Relaxed surfaces of Ti2GaSb3 (P-4m2)

Miller indices refer to the conventional cell with roughly a = 3.9 Å, c = 8.3 Å. A slab's termination, or an adsorbate's site, needn't be the most stable one. Unless it was free, the lattice is the bulk crystal's, which may come from another functional.

A (001) slab (2 Ga, 6 Sb and 4 Ti atoms), relaxed in RPBE:
12
Lattice="3.8796 0 0 0 3.8796 0 0 0 29.569" pbc="T T F"
Sb 0 1.94 7.499
Ti 1.94 0 8.399
Ga 0 0 10.621
Sb 1.94 1.94 10.592
Ti 0 1.94 12.748
Sb 1.94 0 13.789
Sb 0 1.94 15.78
Ti 1.94 0 16.821
Ga 0 0 18.948
Sb 1.94 1.94 18.977
Ti 0 1.94 21.17
Sb 1.94 0 22.07

A (001) slab with H added as an adsorbate (8 Ga, 1 H, 24 Sb and 16 Ti atoms), relaxed in RPBE with the first 24 atoms held:
49
Lattice="7.7591 0 0 0 7.7591 0 0 0 29.569" pbc="T T F"
Sb 0 1.94 6.249
Sb 3.88 1.94 6.249
Sb 0 5.819 6.249
Sb 3.88 5.819 6.249
Ti 1.94 0 7.149
Ti 5.819 0 7.149
Ti 1.94 3.88 7.149
Ti 5.819 3.88 7.149
Sb 1.94 1.94 9.342
Sb 5.819 1.94 9.342
Sb 1.94 5.819 9.342
Sb 5.819 5.819 9.342
Ga 0 0 9.371
Ga 3.88 0 9.371
Ga 0 3.88 9.371
Ga 3.88 3.88 9.371
Ti 0 1.94 11.498
Ti 3.88 1.94 11.498
Ti 0 5.819 11.498
Ti 3.88 5.819 11.498
Sb 1.94 0 12.539
Sb 5.819 0 12.539
Sb 1.94 3.88 12.539
Sb 5.819 3.88 12.539
Sb 0 1.942 14.535
Sb 3.879 1.942 14.535
Sb 0 5.817 14.535
Sb 3.879 5.817 14.535
Ti 1.94 0 15.567
Ti 5.819 0 15.58
Ti 1.94 3.88 15.592
Ti 5.819 3.88 15.565
Ga 3.899 0 17.725
Ga 7.739 0 17.725
Sb 1.94 1.913 17.75
Sb 5.819 1.961 17.727
Ga 0.016 3.88 17.709
Ga 3.864 3.88 17.709
Sb 1.94 5.846 17.75
Sb 5.819 5.798 17.727
Ti 3.902 1.955 19.936
Ti 7.736 1.955 19.936
Ti 3.902 5.805 19.936
Ti 7.736 5.805 19.936
Sb 5.819 0 20.783
Sb 1.94 3.88 20.826
Sb 5.819 3.88 20.876
Sb 1.94 0 21.012
H 1.94 0 22.739

A (001) slab with H added as an adsorbate (8 Ga, 1 H, 24 Sb and 16 Ti atoms), relaxed in RPBE with the first 24 atoms held:
49
Lattice="7.7591 0 0 0 7.7591 0 0 0 29.569" pbc="T T F"
Sb 0 1.94 6.249
Sb 3.88 1.94 6.249
Sb 0 5.819 6.249
Sb 3.88 5.819 6.249
Ti 1.94 0 7.149
Ti 5.819 0 7.149
Ti 1.94 3.88 7.149
Ti 5.819 3.88 7.149
Sb 1.94 1.94 9.342
Sb 5.819 1.94 9.342
Sb 1.94 5.819 9.342
Sb 5.819 5.819 9.342
Ga 0 0 9.371
Ga 3.88 0 9.371
Ga 0 3.88 9.371
Ga 3.88 3.88 9.371
Ti 0 1.94 11.498
Ti 3.88 1.94 11.498
Ti 0 5.819 11.498
Ti 3.88 5.819 11.498
Sb 1.94 0 12.539
Sb 5.819 0 12.539
Sb 1.94 3.88 12.539
Sb 5.819 3.88 12.539
Sb 0 1.948 14.513
Sb 3.88 1.957 14.537
Sb 0 5.811 14.513
Sb 3.88 5.803 14.537
Ti 1.981 0 15.563
Ti 5.779 0 15.563
Ti 1.937 3.88 15.598
Ti 5.822 3.88 15.598
Ga 0 0 17.426
Ga 3.88 0 17.743
Ga 0 3.88 17.668
Ga 3.88 3.88 17.723
Sb 1.943 1.927 17.76
Sb 5.816 1.927 17.76
Sb 1.943 5.832 17.76
Sb 5.816 5.832 17.76
H 0 0 19.251
Ti 0 1.819 19.944
Ti 0 5.941 19.944
Ti 3.88 1.906 19.967
Ti 3.88 5.853 19.967
Sb 1.894 3.88 20.733
Sb 5.865 3.88 20.733
Sb 2.007 0 21.113
Sb 5.752 0 21.113

A (001) slab with OH added as an adsorbate (8 Ga, 1 H, 1 O, 24 Sb and 16 Ti atoms), relaxed in RPBE with the first 24 atoms held:
50
Lattice="7.7591 0 0 0 7.7591 0 0 0 29.569" pbc="T T F"
Sb 0 1.94 6.249
Sb 3.88 1.94 6.249
Sb 0 5.819 6.249
Sb 3.88 5.819 6.249
Ti 1.94 0 7.149
Ti 5.819 0 7.149
Ti 1.94 3.88 7.149
Ti 5.819 3.88 7.149
Sb 1.94 1.94 9.342
Sb 5.819 1.94 9.342
Sb 1.94 5.819 9.342
Sb 5.819 5.819 9.342
Ga 0 0 9.371
Ga 3.88 0 9.371
Ga 0 3.88 9.371
Ga 3.88 3.88 9.371
Ti 0 1.94 11.498
Ti 3.88 1.94 11.498
Ti 0 5.819 11.498
Ti 3.88 5.819 11.498
Sb 1.94 0 12.539
Sb 5.819 0 12.539
Sb 1.94 3.88 12.539
Sb 5.819 3.88 12.539
Sb 3.883 1.938 14.537
Sb 7.757 1.938 14.527
Sb 7.756 5.82 14.522
Sb 3.882 5.821 14.551
Ti 1.923 0.022 15.571
Ti 5.835 0.021 15.579
Ti 1.924 3.856 15.566
Ti 5.835 3.856 15.577
Ga 3.879 0.014 17.637
Ga 3.882 3.864 17.62
Ga 0 3.885 17.713
Sb 1.937 5.817 17.68
Sb 5.818 5.821 17.701
Ga 0.002 7.754 17.745
Sb 1.927 1.94 17.774
Sb 5.839 1.936 17.811
Ti 3.858 5.816 19.802
Ti 3.87 1.922 19.937
Ti 7.742 5.814 19.944
Ti 7.709 1.925 20.451
Sb 1.996 3.941 20.755
Sb 5.707 3.963 20.808
Sb 1.998 7.677 20.784
Sb 5.701 7.644 20.884
O 0.007 1.969 22.318
H 7.226 1.435 22.921

A (001) slab with OH added as an adsorbate (8 Ga, 1 H, 1 O, 24 Sb and 16 Ti atoms), relaxed in RPBE with the first 24 atoms held:
50
Lattice="7.7591 0 0 0 7.7591 0 0 0 29.569" pbc="T T F"
Sb 0 1.94 6.249
Sb 3.88 1.94 6.249
Sb 0 5.819 6.249
Sb 3.88 5.819 6.249
Ti 1.94 0 7.149
Ti 5.819 0 7.149
Ti 1.94 3.88 7.149
Ti 5.819 3.88 7.149
Sb 1.94 1.94 9.342
Sb 5.819 1.94 9.342
Sb 1.94 5.819 9.342
Sb 5.819 5.819 9.342
Ga 0 0 9.371
Ga 3.88 0 9.371
Ga 0 3.88 9.371
Ga 3.88 3.88 9.371
Ti 0 1.94 11.498
Ti 3.88 1.94 11.498
Ti 0 5.819 11.498
Ti 3.88 5.819 11.498
Sb 1.94 0 12.539
Sb 5.819 0 12.539
Sb 1.94 3.88 12.539
Sb 5.819 3.88 12.539
Sb 0 1.943 14.535
Sb 3.88 1.943 14.535
Sb 0 5.816 14.535
Sb 3.88 5.816 14.535
Ti 1.94 0 15.579
Ti 5.82 0 15.566
Ti 1.94 3.88 15.565
Ti 5.82 3.879 15.587
Ga 0.019 0 17.713
Ga 3.863 0 17.714
Sb 5.82 1.914 17.745
Sb 1.941 1.961 17.725
Ga 3.894 3.88 17.716
Ga 7.746 3.879 17.715
Sb 1.941 5.799 17.727
Sb 5.821 5.844 17.744
Ti 0.023 1.962 19.93
Ti 3.857 1.963 19.929
Ti 0.023 5.796 19.93
Ti 3.861 5.798 19.931
Sb 1.941 0.001 20.77
Sb 5.821 3.878 20.845
Sb 1.941 3.881 20.915
Sb 5.821 7.758 20.915
O 5.816 7.632 22.953
H 5.868 0.771 23.324

A (001) slab with OH added as an adsorbate (8 Ga, 1 H, 1 O, 24 Sb and 16 Ti atoms), relaxed in RPBE with the first 24 atoms held:
50
Lattice="7.7591 0 0 0 7.7591 0 0 0 29.569" pbc="T T F"
Sb 0 1.94 6.249
Sb 3.88 1.94 6.249
Sb 0 5.819 6.249
Sb 3.88 5.819 6.249
Ti 1.94 0 7.149
Ti 5.819 0 7.149
Ti 1.94 3.88 7.149
Ti 5.819 3.88 7.149
Sb 1.94 1.94 9.342
Sb 5.819 1.94 9.342
Sb 1.94 5.819 9.342
Sb 5.819 5.819 9.342
Ga 0 0 9.371
Ga 3.88 0 9.371
Ga 0 3.88 9.371
Ga 3.88 3.88 9.371
Ti 0 1.94 11.498
Ti 3.88 1.94 11.498
Ti 0 5.819 11.498
Ti 3.88 5.819 11.498
Sb 1.94 0 12.539
Sb 5.819 0 12.539
Sb 1.94 3.88 12.539
Sb 5.819 3.88 12.539
Sb 3.886 1.942 14.536
Sb 7.755 1.941 14.528
Sb 3.886 5.817 14.536
Sb 7.755 5.818 14.528
Ti 1.941 0 15.564
Ti 5.822 0 15.572
Ti 1.936 3.88 15.557
Ti 5.819 3.88 15.598
Ga 0.046 0 17.68
Ga 3.853 0 17.709
Sb 1.94 1.962 17.727
Ga 3.915 3.88 17.67
Ga 7.723 3.88 17.655
Sb 1.94 5.797 17.727
Sb 5.821 1.885 17.791
Sb 5.821 5.874 17.791
Ti 0.097 1.772 19.931
Ti 3.816 2.065 19.932
Ti 3.816 5.694 19.932
Ti 0.097 5.987 19.931
Sb 5.924 3.88 20.644
Sb 1.805 3.88 20.908
Sb 2.054 0 20.979
O 7.023 0 21.009
Sb 4.743 0 21.66
H 7.468 0 21.879

A (001) slab (8 Ga, 24 Sb and 16 Ti atoms), relaxed in RPBE with the first 24 atoms held:
48
Lattice="7.7591 0 0 0 7.7591 0 0 0 29.569" pbc="T T F"
Sb 0 1.94 6.249
Sb 3.88 1.94 6.249
Sb 0 5.819 6.249
Sb 3.88 5.819 6.249
Ti 1.94 0 7.149
Ti 5.819 0 7.149
Ti 1.94 3.88 7.149
Ti 5.819 3.88 7.149
Sb 1.94 1.94 9.342
Sb 5.819 1.94 9.342
Sb 1.94 5.819 9.342
Sb 5.819 5.819 9.342
Ga 0 0 9.371
Ga 3.88 0 9.371
Ga 0 3.88 9.371
Ga 3.88 3.88 9.371
Ti 0 1.94 11.498
Ti 3.88 1.94 11.498
Ti 0 5.819 11.498
Ti 3.88 5.819 11.498
Sb 1.94 0 12.539
Sb 5.819 0 12.539
Sb 1.94 3.88 12.539
Sb 5.819 3.88 12.539
Sb 3.88 1.938 14.541
Sb 7.758 1.938 14.536
Sb -0.001 5.818 14.538
Sb 3.879 5.818 14.537
Ti 1.939 3.879 15.575
Ti 5.819 3.879 15.576
Ti 1.94 7.756 15.575
Ti 5.817 7.755 15.576
Ga 0.002 0.006 17.701
Sb 1.946 1.939 17.733
Sb 5.815 1.939 17.739
Ga 0.001 3.875 17.704
Ga 3.881 3.884 17.695
Sb 1.936 5.82 17.737
Sb 5.826 5.82 17.74
Ga 3.88 7.755 17.705
Ti 0.003 1.937 19.926
Ti 3.882 1.941 19.933
Ti 0.001 5.828 19.933
Ti 3.885 5.824 19.932
Sb 1.944 0.003 20.833
Sb 1.941 3.883 20.814
Sb 5.824 3.881 20.827
Sb 5.822 0.005 20.85
